Relaxed structures: Fm-3m Xe(100) on Fm-3m SnTe(100)

1 cell of Xe(100) on 1 of SnTe(100), with [01-1] along [011]; the film is strained by +3.5% and +3.5% in the plane and −4.2% along its normal. The learned potential PET-MAD placed the film on the substrate, for up to three pairs of terminations. DFT then relaxed up to 6 Å on each side of the interface, with the rest of the substrate held and the rest of the film rigid, and the same atoms of each slab alone.

The interface (Sn7Te7Xe6), relaxed in r2SCAN+rVV10:
20
Lattice="4.4811 0 0 0 4.4811 0 0 0 51.2" pbc="T T F"
Te 2.231 2.232 6.761
Sn 0 0.02 6.866
Sn 2.232 2.244 9.783
Te 4.465 4.472 9.849
Sn 0 0 13.083
Te 2.24 2.24 13.083
Te 0 0 16.251
Sn 2.24 2.24 16.251
Sn 0 0 19.42
Te 2.24 2.24 19.42
Te 4.474 0.014 22.655
Sn 2.234 2.244 22.714
Sn 4.476 4.396 25.632
Te 2.232 2.275 25.734
Xe 4.429 2.154 29.513
Xe 2.195 4.401 32.474
Xe 4.444 2.155 35.454
Xe 2.203 4.396 38.385
Xe 4.436 2.132 41.374
Xe 2.178 4.398 44.439

The strained slab of Fm-3m Xe(100) alone (Xe6), relaxed in r2SCAN+rVV10:
6
Lattice="4.4811 0 0 0 4.4811 0 0 0 28.8" pbc="T T F"
Xe 4.425 2.156 6.854
Xe 2.187 4.39 9.951
Xe 4.444 2.155 12.961
Xe 2.203 4.396 15.892
Xe 4.436 2.132 18.881
Xe 2.178 4.398 21.946
